Relaxed structures from a DFT study of the reaction Br* + H* → HBr(g) (recombinative desorption) at facing atoms of two dimer rows (Ge-Br and Ge-H) on otherwise H-covered Si(001)-2×1

They can include metastable forms and reference structures, such as a clean host or a free molecule. Learned potentials proposed many of the starting structures, and made any amorphous part.

A slab (BrGe2H47Si110), relaxed in r2SCAN+rVV10 with the first 64 atoms held:
160
Lattice="15.3748 0 0 0 15.3748 0 0 0 25" pbc="T T F"
H 1.922 0.789 6
H 5.766 0.789 6
H 9.609 0.789 6
H 13.453 0.789 6
H 1.922 3.055 6
H 5.766 3.055 6
H 9.609 3.055 6
H 13.453 3.055 6
H 1.922 4.633 6
H 5.766 4.633 6
H 9.609 4.633 6
H 13.453 4.633 6
H 1.922 6.899 6
H 5.766 6.899 6
H 9.609 6.899 6
H 13.453 6.899 6
H 1.922 8.476 6
H 5.766 8.476 6
H 9.609 8.476 6
H 13.453 8.476 6
H 1.922 10.742 6
H 5.766 10.742 6
H 9.609 10.742 6
H 13.453 10.742 6
H 1.922 12.32 6
H 5.766 12.32 6
H 9.609 12.32 6
H 13.453 12.32 6
H 1.922 14.586 6
H 5.766 14.586 6
H 9.609 14.586 6
H 13.453 14.586 6
Si 1.922 1.922 6.968
Si 5.766 1.922 6.968
Si 9.609 1.922 6.968
Si 13.453 1.922 6.968
Si 1.922 5.766 6.968
Si 5.766 5.766 6.968
Si 9.609 5.766 6.968
Si 13.453 5.766 6.968
Si 1.922 9.609 6.968
Si 5.766 9.609 6.968
Si 9.609 9.609 6.968
Si 13.453 9.609 6.968
Si 1.922 13.453 6.968
Si 5.766 13.453 6.968
Si 9.609 13.453 6.968
Si 13.453 13.453 6.968
Si 0 1.922 8.327
Si 3.844 1.922 8.327
Si 7.687 1.922 8.327
Si 11.531 1.922 8.327
Si 0 5.766 8.327
Si 3.844 5.766 8.327
Si 7.687 5.766 8.327
Si 11.531 5.766 8.327
Si 0 9.609 8.327
Si 3.844 9.609 8.327
Si 7.687 9.609 8.327
Si 11.531 9.609 8.327
Si 0 13.453 8.327
Si 3.844 13.453 8.327
Si 7.687 13.453 8.327
Si 11.531 13.453 8.327
Si 3.876 0 9.684
Si 7.655 0 9.684
Si 11.565 0 9.684
Si 15.341 0 9.684
Si 3.873 3.843 9.682
Si 7.655 3.844 9.684
Si 11.565 3.843 9.683
Si 15.343 3.843 9.683
Si 3.876 7.687 9.685
Si 7.654 7.687 9.685
Si 11.564 7.687 9.686
Si 15.344 7.687 9.686
Si 3.873 11.532 9.682
Si 7.655 11.531 9.684
Si 11.565 11.532 9.683
Si 15.343 11.532 9.683
Si 1.921 0 10.957
Si 9.61 0 10.957
Si 1.92 3.844 10.96
Si 9.612 3.842 10.958
Si 1.924 7.687 10.964
Si 9.608 7.687 10.961
Si 1.92 11.531 10.96
Si 9.612 11.532 10.958
Si 5.766 0 11.125
Si 13.453 0 11.126
Si 5.762 3.838 11.12
Si 13.454 3.841 11.123
Si 5.765 7.687 11.128
Si 13.454 7.687 11.128
Si 5.762 11.537 11.12
Si 13.454 11.534 11.123
Si 1.921 1.921 12.273
Si 9.61 1.921 12.275
Si 1.923 5.764 12.279
Si 9.615 5.765 12.277
Si 1.923 9.611 12.279
Si 9.614 9.61 12.277
Si 1.921 13.454 12.274
Si 9.61 13.454 12.275
Si 5.765 1.92 12.528
Si 13.453 1.921 12.528
Si 5.755 5.758 12.52
Si 13.457 5.76 12.525
Si 5.754 9.617 12.52
Si 13.457 9.615 12.525
Si 5.765 13.454 12.528
Si 13.453 13.453 12.528
Si 7.784 5.717 13.748
Si 7.784 9.658 13.748
Si 0.11 1.921 13.767
Si 3.733 1.917 13.766
Si 7.797 1.917 13.767
Si 11.422 1.921 13.768
Si 3.735 5.744 13.771
Si 0.109 5.762 13.771
Si 11.431 5.758 13.771
Si 0.109 9.612 13.771
Si 3.734 9.63 13.77
Si 11.431 9.616 13.771
Si 0.11 13.453 13.768
Si 3.734 13.458 13.767
Si 7.797 13.458 13.767
Si 11.422 13.453 13.768
Ge 8.418 7.687 14.948
Si 0.717 0 14.987
Si 3.125 0 14.988
Si 8.406 0 14.988
Si 10.814 0 14.988
Si 0.719 3.84 14.99
Si 3.127 3.831 14.992
Si 8.405 3.828 14.998
Si 10.813 3.84 14.994
Si 0.686 7.687 14.995
Ge 3.133 7.687 15.032
Si 10.871 7.687 14.995
Si 0.719 11.534 14.991
Si 3.128 11.544 14.992
Si 8.405 11.547 14.998
Si 10.813 11.535 14.994
H 0.18 0 16.381
H 3.662 0.001 16.381
H 7.868 -0.001 16.38
H 11.35 0 16.381
H 0.18 3.838 16.382
H 3.665 3.832 16.385
H 7.86 3.839 16.386
H 11.352 3.84 16.385
H 0.136 7.687 16.382
H 11.36 7.687 16.403
H 0.18 11.535 16.383
H 3.666 11.543 16.384
H 7.859 11.535 16.385
H 11.351 11.536 16.386
H 3.684 7.688 16.463
Br 7.524 7.685 17.121

A slab (Ge2H46Si110), relaxed in r2SCAN+rVV10 with the first 64 atoms held:
158
Lattice="15.3748 0 0 0 15.3748 0 0 0 25" pbc="T T F"
H 1.922 0.789 6
H 5.766 0.789 6
H 9.609 0.789 6
H 13.453 0.789 6
H 1.922 3.055 6
H 5.766 3.055 6
H 9.609 3.055 6
H 13.453 3.055 6
H 1.922 4.633 6
H 5.766 4.633 6
H 9.609 4.633 6
H 13.453 4.633 6
H 1.922 6.899 6
H 5.766 6.899 6
H 9.609 6.899 6
H 13.453 6.899 6
H 1.922 8.476 6
H 5.766 8.476 6
H 9.609 8.476 6
H 13.453 8.476 6
H 1.922 10.742 6
H 5.766 10.742 6
H 9.609 10.742 6
H 13.453 10.742 6
H 1.922 12.32 6
H 5.766 12.32 6
H 9.609 12.32 6
H 13.453 12.32 6
H 1.922 14.586 6
H 5.766 14.586 6
H 9.609 14.586 6
H 13.453 14.586 6
Si 1.922 1.922 6.968
Si 5.766 1.922 6.968
Si 9.609 1.922 6.968
Si 13.453 1.922 6.968
Si 1.922 5.766 6.968
Si 5.766 5.766 6.968
Si 9.609 5.766 6.968
Si 13.453 5.766 6.968
Si 1.922 9.609 6.968
Si 5.766 9.609 6.968
Si 9.609 9.609 6.968
Si 13.453 9.609 6.968
Si 1.922 13.453 6.968
Si 5.766 13.453 6.968
Si 9.609 13.453 6.968
Si 13.453 13.453 6.968
Si 0 1.922 8.327
Si 3.844 1.922 8.327
Si 7.687 1.922 8.327
Si 11.531 1.922 8.327
Si 0 5.766 8.327
Si 3.844 5.766 8.327
Si 7.687 5.766 8.327
Si 11.531 5.766 8.327
Si 0 9.609 8.327
Si 3.844 9.609 8.327
Si 7.687 9.609 8.327
Si 11.531 9.609 8.327
Si 0 13.453 8.327
Si 3.844 13.453 8.327
Si 7.687 13.453 8.327
Si 11.531 13.453 8.327
Si 3.879 0 9.684
Si 7.656 0 9.683
Si 11.557 0 9.681
Si 15.333 0 9.684
Si 3.889 3.846 9.687
Si 7.669 3.841 9.68
Si 11.556 3.842 9.681
Si 15.336 3.849 9.691
Si 3.888 7.687 9.684
Si 7.663 7.687 9.684
Si 11.549 7.687 9.684
Si 15.322 7.687 9.682
Si 3.889 11.528 9.687
Si 7.669 11.534 9.68
Si 11.556 11.533 9.681
Si 15.336 11.526 9.691
Si 1.918 0 10.948
Si 1.916 7.687 10.935
Si 9.607 0 10.96
Si 1.932 3.834 10.96
Si 9.612 3.855 10.97
Si 9.606 7.688 10.975
Si 1.932 11.541 10.96
Si 9.611 11.52 10.97
Si 5.766 0 11.124
Si 13.443 0 11.125
Si 5.783 3.838 11.12
Si 13.44 3.842 11.122
Si 5.773 7.687 11.126
Si 13.435 7.687 11.128
Si 5.783 11.537 11.12
Si 13.44 11.533 11.122
Si 1.917 1.914 12.277
Si 9.604 1.924 12.27
Si 1.885 5.785 12.275
Si 9.584 5.771 12.294
Si 1.885 9.59 12.274
Si 9.584 9.604 12.295
Si 1.917 13.461 12.277
Si 9.604 13.451 12.27
Si 5.78 1.92 12.526
Si 13.43 1.921 12.525
Si 5.853 5.759 12.516
Si 13.391 5.76 12.522
Si 5.853 9.616 12.517
Si 13.391 9.615 12.522
Si 5.78 13.455 12.526
Si 13.43 13.454 12.525
Si 3.804 5.668 13.707
Si 3.804 9.707 13.707
Si 0.092 1.914 13.756
Si 3.74 1.908 13.758
Si 7.802 1.929 13.775
Si 11.406 1.929 13.775
Si 0.048 5.742 13.754
Si 11.384 5.796 13.794
Si 7.827 5.854 13.837
Si 7.827 9.521 13.837
Si 0.048 9.633 13.754
Si 11.384 9.579 13.794
Si 7.802 13.446 13.775
Si 11.406 13.446 13.775
Si 0.092 13.461 13.756
Si 3.74 13.467 13.758
Ge 2.997 7.687 14.607
Si 0.709 0 14.987
Si 3.117 0 14.992
Si 8.399 0 14.985
Si 10.807 0 14.986
Si 0.692 3.836 14.98
Si 3.095 3.816 14.978
Si 8.382 3.866 14.976
Si 10.793 3.853 14.987
Si 0.577 7.687 14.957
Si 10.723 7.688 15.037
Si 0.692 11.539 14.98
Si 8.383 11.508 14.976
Si 10.793 11.522 14.987
Si 3.096 11.559 14.978
Ge 8.231 7.687 15.421
H 11.447 7.688 16.348
H 0.172 -0.001 16.379
H 3.654 0 16.385
H 7.864 0 16.379
H 11.343 0 16.38
H 0.172 3.846 16.379
H 7.863 3.826 16.376
H 11.332 3.835 16.379
H 3.652 3.875 16.361
H 0.26 7.687 16.413
H 0.172 11.528 16.379
H 3.653 11.501 16.361
H 7.863 11.548 16.376
H 11.332 11.54 16.38

A slab (Ge2H46Si110), relaxed in r2SCAN+rVV10 with the first 64 atoms held:
158
Lattice="15.3748 0 0 0 15.3748 0 0 0 25" pbc="T T F"
H 1.922 0.789 6
H 5.766 0.789 6
H 9.609 0.789 6
H 13.453 0.789 6
H 1.922 3.055 6
H 5.766 3.055 6
H 9.609 3.055 6
H 13.453 3.055 6
H 1.922 4.633 6
H 5.766 4.633 6
H 9.609 4.633 6
H 13.453 4.633 6
H 1.922 6.899 6
H 5.766 6.899 6
H 9.609 6.899 6
H 13.453 6.899 6
H 1.922 8.476 6
H 5.766 8.476 6
H 9.609 8.476 6
H 13.453 8.476 6
H 1.922 10.742 6
H 5.766 10.742 6
H 9.609 10.742 6
H 13.453 10.742 6
H 1.922 12.32 6
H 5.766 12.32 6
H 9.609 12.32 6
H 13.453 12.32 6
H 1.922 14.586 6
H 5.766 14.586 6
H 9.609 14.586 6
H 13.453 14.586 6
Si 1.922 1.922 6.968
Si 5.766 1.922 6.968
Si 9.609 1.922 6.968
Si 13.453 1.922 6.968
Si 1.922 5.766 6.968
Si 5.766 5.766 6.968
Si 9.609 5.766 6.968
Si 13.453 5.766 6.968
Si 1.922 9.609 6.968
Si 5.766 9.609 6.968
Si 9.609 9.609 6.968
Si 13.453 9.609 6.968
Si 1.922 13.453 6.968
Si 5.766 13.453 6.968
Si 9.609 13.453 6.968
Si 13.453 13.453 6.968
Si 0 1.922 8.327
Si 3.844 1.922 8.327
Si 7.687 1.922 8.327
Si 11.531 1.922 8.327
Si 0 5.766 8.327
Si 3.844 5.766 8.327
Si 7.687 5.766 8.327
Si 11.531 5.766 8.327
Si 0 9.609 8.327
Si 3.844 9.609 8.327
Si 7.687 9.609 8.327
Si 11.531 9.609 8.327
Si 0 13.453 8.327
Si 3.844 13.453 8.327
Si 7.687 13.453 8.327
Si 11.531 13.453 8.327
Si 3.875 0 9.683
Si 7.652 0 9.684
Si 11.573 0 9.684
Si 15.348 0 9.681
Si 3.862 3.841 9.68
Si 7.642 3.847 9.687
Si 11.57 3.849 9.691
Si 15.35 3.842 9.681
Si 3.868 7.687 9.684
Si 7.643 7.687 9.684
Si 11.583 7.687 9.682
Si 15.357 7.687 9.684
Si 3.862 11.533 9.68
Si 7.643 11.528 9.687
Si 11.57 11.526 9.691
Si 15.35 11.533 9.681
Si 9.613 0 10.948
Si 9.615 7.687 10.936
Si 1.924 0 10.96
Si 9.6 3.834 10.96
Si 1.92 3.855 10.97
Si 1.926 7.687 10.975
Si 1.919 11.52 10.97
Si 9.6 11.54 10.96
Si 5.765 0 11.124
Si 13.463 0 11.125
Si 5.748 3.838 11.12
Si 13.466 3.841 11.122
Si 5.758 7.687 11.126
Si 13.47 7.687 11.128
Si 5.748 11.537 11.12
Si 13.466 11.533 11.122
Si 1.927 1.924 12.27
Si 9.614 1.914 12.277
Si 1.948 5.77 12.295
Si 9.646 5.784 12.274
Si 1.948 9.604 12.295
Si 9.647 9.59 12.275
Si 1.927 13.451 12.27
Si 9.614 13.461 12.277
Si 5.751 1.92 12.526
Si 13.476 1.921 12.525
Si 5.678 5.759 12.517
Si 13.515 5.759 12.522
Si 5.678 9.616 12.516
Si 13.515 9.615 12.522
Si 5.751 13.455 12.526
Si 13.476 13.453 12.525
Si 7.727 5.668 13.707
Si 7.727 9.707 13.707
Si 0.125 1.929 13.775
Si 3.729 1.929 13.775
Si 7.792 1.908 13.758
Si 11.439 1.914 13.756
Si 11.483 5.742 13.754
Si 0.147 5.796 13.794
Si 3.704 5.855 13.838
Si 3.704 9.52 13.837
Si 0.147 9.579 13.794
Si 11.484 9.633 13.754
Si 0.125 13.446 13.775
Si 3.729 13.446 13.775
Si 7.791 13.467 13.758
Si 11.439 13.461 13.756
Ge 8.534 7.688 14.608
Si 0.724 0 14.986
Si 3.132 0 14.985
Si 8.414 0 14.992
Si 10.822 0 14.987
Si 8.435 3.816 14.978
Si 10.839 3.836 14.98
Si 0.738 3.853 14.987
Si 3.149 3.867 14.976
Si 0.809 7.687 15.037
Si 10.954 7.687 14.957
Si 0.739 11.521 14.987
Si 3.149 11.508 14.975
Si 10.84 11.539 14.98
Si 8.436 11.558 14.978
Ge 3.3 7.688 15.423
H 0.085 7.687 16.348
H 0.188 0 16.38
H 3.667 0 16.379
H 7.877 0 16.385
H 11.359 0 16.379
H 0.199 3.834 16.38
H 3.668 3.827 16.376
H 11.359 3.846 16.379
H 7.878 3.873 16.361
H 11.272 7.687 16.412
H 0.199 11.539 16.379
H 3.668 11.548 16.376
H 7.879 11.5 16.361
H 11.359 11.529 16.379

A slab (Ge2H48Si110), relaxed in r2SCAN+rVV10 with the first 64 atoms held:
160
Lattice="15.3748 0 0 0 15.3748 0 0 0 25" pbc="T T F"
H 1.922 0.789 6
H 5.766 0.789 6
H 9.609 0.789 6
H 13.453 0.789 6
H 1.922 3.055 6
H 5.766 3.055 6
H 9.609 3.055 6
H 13.453 3.055 6
H 1.922 4.633 6
H 5.766 4.633 6
H 9.609 4.633 6
H 13.453 4.633 6
H 1.922 6.899 6
H 5.766 6.899 6
H 9.609 6.899 6
H 13.453 6.899 6
H 1.922 8.476 6
H 5.766 8.476 6
H 9.609 8.476 6
H 13.453 8.476 6
H 1.922 10.742 6
H 5.766 10.742 6
H 9.609 10.742 6
H 13.453 10.742 6
H 1.922 12.32 6
H 5.766 12.32 6
H 9.609 12.32 6
H 13.453 12.32 6
H 1.922 14.586 6
H 5.766 14.586 6
H 9.609 14.586 6
H 13.453 14.586 6
Si 1.922 1.922 6.968
Si 5.766 1.922 6.968
Si 9.609 1.922 6.968
Si 13.453 1.922 6.968
Si 1.922 5.766 6.968
Si 5.766 5.766 6.968
Si 9.609 5.766 6.968
Si 13.453 5.766 6.968
Si 1.922 9.609 6.968
Si 5.766 9.609 6.968
Si 9.609 9.609 6.968
Si 13.453 9.609 6.968
Si 1.922 13.453 6.968
Si 5.766 13.453 6.968
Si 9.609 13.453 6.968
Si 13.453 13.453 6.968
Si 0 1.922 8.327
Si 3.844 1.922 8.327
Si 7.687 1.922 8.327
Si 11.531 1.922 8.327
Si 0 5.766 8.327
Si 3.844 5.766 8.327
Si 7.687 5.766 8.327
Si 11.531 5.766 8.327
Si 0 9.609 8.327
Si 3.844 9.609 8.327
Si 7.687 9.609 8.327
Si 11.531 9.609 8.327
Si 0 13.453 8.327
Si 3.844 13.453 8.327
Si 7.687 13.453 8.327
Si 11.531 13.453 8.327
Si 3.876 0 9.683
Si 7.655 0 9.683
Si 11.565 0 9.683
Si 15.342 0 9.683
Si 3.875 3.843 9.684
Si 7.656 3.844 9.684
Si 11.564 3.843 9.683
Si 15.342 3.843 9.683
Si 3.877 7.687 9.686
Si 7.654 7.687 9.686
Si 11.563 7.687 9.686
Si 15.343 7.687 9.686
Si 3.875 11.531 9.684
Si 7.656 11.531 9.684
Si 11.564 11.531 9.683
Si 15.342 11.532 9.683
Si 1.921 0 10.957
Si 9.61 0 10.956
Si 1.92 3.844 10.959
Si 9.611 3.844 10.958
Si 1.924 7.687 10.962
Si 9.608 7.687 10.962
Si 1.92 11.531 10.959
Si 9.611 11.531 10.958
Si 5.766 0 11.124
Si 13.453 0 11.125
Si 5.766 3.841 11.123
Si 13.453 3.842 11.123
Si 5.766 7.687 11.129
Si 13.453 7.687 11.127
Si 5.766 11.534 11.123
Si 13.453 11.533 11.123
Si 1.921 1.921 12.273
Si 9.61 1.921 12.273
Si 1.922 5.764 12.277
Si 9.609 5.764 12.277
Si 1.922 9.61 12.277
Si 9.609 9.611 12.277
Si 1.921 13.454 12.273
Si 9.61 13.454 12.273
Si 5.766 1.92 12.526
Si 13.453 1.922 12.527
Si 5.766 5.76 12.527
Si 13.453 5.762 12.525
Si 5.766 9.614 12.527
Si 13.453 9.613 12.525
Si 5.766 13.455 12.526
Si 13.453 13.453 12.527
Si 0.109 1.921 13.767
Si 3.734 1.916 13.766
Si 7.797 1.916 13.765
Si 11.422 1.921 13.766
Si 3.737 5.743 13.765
Si 7.795 5.743 13.764
Si 0.107 5.762 13.769
Si 11.425 5.762 13.768
Si 0.107 9.612 13.769
Si 3.737 9.631 13.765
Si 7.794 9.631 13.765
Si 11.425 9.613 13.769
Si 0.109 13.453 13.767
Si 3.734 13.458 13.766
Si 7.797 13.458 13.765
Si 11.422 13.453 13.766
Si 0.717 0 14.986
Si 3.125 0 14.987
Si 8.406 0 14.986
Si 10.814 0 14.986
Si 0.718 3.841 14.988
Si 3.127 3.832 14.989
Si 8.404 3.832 14.989
Si 10.813 3.841 14.988
Si 0.683 7.687 14.993
Ge 3.13 7.687 15.022
Ge 8.402 7.687 15.023
Si 10.847 7.687 14.992
Si 0.718 11.534 14.988
Si 3.127 11.543 14.989
Si 8.404 11.543 14.989
Si 10.813 11.534 14.989
H 0.18 -0.001 16.38
H 3.662 0 16.38
H 7.869 -0.001 16.38
H 11.35 0 16.38
H 0.182 3.839 16.382
H 3.664 3.835 16.382
H 7.867 3.834 16.382
H 11.348 3.839 16.382
H 0.141 7.687 16.383
H 11.392 7.688 16.382
H 0.182 11.535 16.382
H 3.664 11.54 16.382
H 7.867 11.54 16.382
H 11.348 11.536 16.382
H 3.681 7.688 16.455
H 7.85 7.686 16.456

A slab (Ge2H46Si110), relaxed in r2SCAN+rVV10 with the first 64 atoms held:
158
Lattice="15.3748 0 0 0 15.3748 0 0 0 25" pbc="T T F"
H 1.922 0.789 6
H 5.766 0.789 6
H 9.609 0.789 6
H 13.453 0.789 6
H 1.922 3.055 6
H 5.766 3.055 6
H 9.609 3.055 6
H 13.453 3.055 6
H 1.922 4.633 6
H 5.766 4.633 6
H 9.609 4.633 6
H 13.453 4.633 6
H 1.922 6.899 6
H 5.766 6.899 6
H 9.609 6.899 6
H 13.453 6.899 6
H 1.922 8.476 6
H 5.766 8.476 6
H 9.609 8.476 6
H 13.453 8.476 6
H 1.922 10.742 6
H 5.766 10.742 6
H 9.609 10.742 6
H 13.453 10.742 6
H 1.922 12.32 6
H 5.766 12.32 6
H 9.609 12.32 6
H 13.453 12.32 6
H 1.922 14.586 6
H 5.766 14.586 6
H 9.609 14.586 6
H 13.453 14.586 6
Si 1.922 1.922 6.968
Si 5.766 1.922 6.968
Si 9.609 1.922 6.968
Si 13.453 1.922 6.968
Si 1.922 5.766 6.968
Si 5.766 5.766 6.968
Si 9.609 5.766 6.968
Si 13.453 5.766 6.968
Si 1.922 9.609 6.968
Si 5.766 9.609 6.968
Si 9.609 9.609 6.968
Si 13.453 9.609 6.968
Si 1.922 13.453 6.968
Si 5.766 13.453 6.968
Si 9.609 13.453 6.968
Si 13.453 13.453 6.968
Si 0 1.922 8.327
Si 3.844 1.922 8.327
Si 7.687 1.922 8.327
Si 11.531 1.922 8.327
Si 0 5.766 8.327
Si 3.844 5.766 8.327
Si 7.687 5.766 8.327
Si 11.531 5.766 8.327
Si 0 9.609 8.327
Si 3.844 9.609 8.327
Si 7.687 9.609 8.327
Si 11.531 9.609 8.327
Si 0 13.453 8.327
Si 3.844 13.453 8.327
Si 7.687 13.453 8.327
Si 11.531 13.453 8.327
Si 3.876 0 9.683
Si 7.655 0 9.683
Si 11.565 0 9.683
Si 15.341 0 9.683
Si 3.874 3.844 9.684
Si 7.657 3.844 9.684
Si 11.563 3.843 9.682
Si 15.342 3.843 9.682
Si 3.876 7.687 9.686
Si 7.655 7.687 9.686
Si 11.562 7.687 9.688
Si 15.344 7.687 9.688
Si 3.874 11.531 9.684
Si 7.657 11.531 9.684
Si 11.563 11.531 9.682
Si 15.342 11.531 9.682
Si 1.921 0 10.954
Si 9.611 0 10.955
Si 1.92 3.844 10.961
Si 9.611 3.844 10.961
Si 1.926 7.687 10.966
Si 9.606 7.687 10.965
Si 1.92 11.53 10.961
Si 9.611 11.531 10.961
Si 5.766 0 11.122
Si 13.453 0 11.125
Si 5.765 3.837 11.12
Si 13.453 3.839 11.119
Si 5.766 7.687 11.127
Si 13.453 7.687 11.129
Si 5.766 11.537 11.12
Si 13.453 11.535 11.119
Si 1.92 1.92 12.272
Si 9.61 1.919 12.272
Si 1.919 5.768 12.285
Si 9.612 5.769 12.285
Si 1.919 9.607 12.285
Si 9.613 9.606 12.284
Si 1.921 13.455 12.271
Si 9.611 13.455 12.272
Si 5.765 1.919 12.526
Si 13.453 1.921 12.526
Si 5.765 5.759 12.52
Si 13.453 5.756 12.521
Si 5.765 9.616 12.52
Si 13.453 9.618 12.521
Si 5.766 13.456 12.526
Si 13.453 13.453 12.526
Si 0.109 1.921 13.766
Si 3.734 1.914 13.763
Si 7.797 1.914 13.763
Si 11.422 1.921 13.766
Si 3.746 5.737 13.765
Si 7.785 5.737 13.764
Si 0.1 5.759 13.772
Si 11.432 5.758 13.771
Si 0.1 9.616 13.771
Si 3.746 9.637 13.765
Si 7.785 9.638 13.764
Si 11.432 9.616 13.771
Si 0.109 13.454 13.765
Si 3.734 13.46 13.763
Si 7.797 13.461 13.763
Si 11.422 13.454 13.766
Si 0.717 0 14.986
Si 3.124 0 14.986
Si 8.407 0 14.987
Si 10.815 0 14.986
Si 0.719 3.838 14.989
Si 3.127 3.827 14.988
Si 8.404 3.827 14.987
Si 10.812 3.839 14.989
Si 0.664 7.687 14.991
Ge 3.116 7.687 15
Ge 8.416 7.687 14.999
Si 10.868 7.688 14.991
Si 0.719 11.536 14.989
Si 3.127 11.547 14.988
Si 8.404 11.547 14.987
Si 10.813 11.536 14.989
H 0.18 -0.001 16.379
H 3.662 0 16.379
H 7.869 0 16.379
H 11.351 0.001 16.38
H 0.185 3.834 16.384
H 3.666 3.83 16.38
H 7.865 3.829 16.379
H 11.346 3.836 16.383
H 0.125 7.687 16.383
H 11.407 7.688 16.382
H 0.184 11.54 16.383
H 3.666 11.546 16.38
H 7.866 11.544 16.379
H 11.347 11.539 16.383
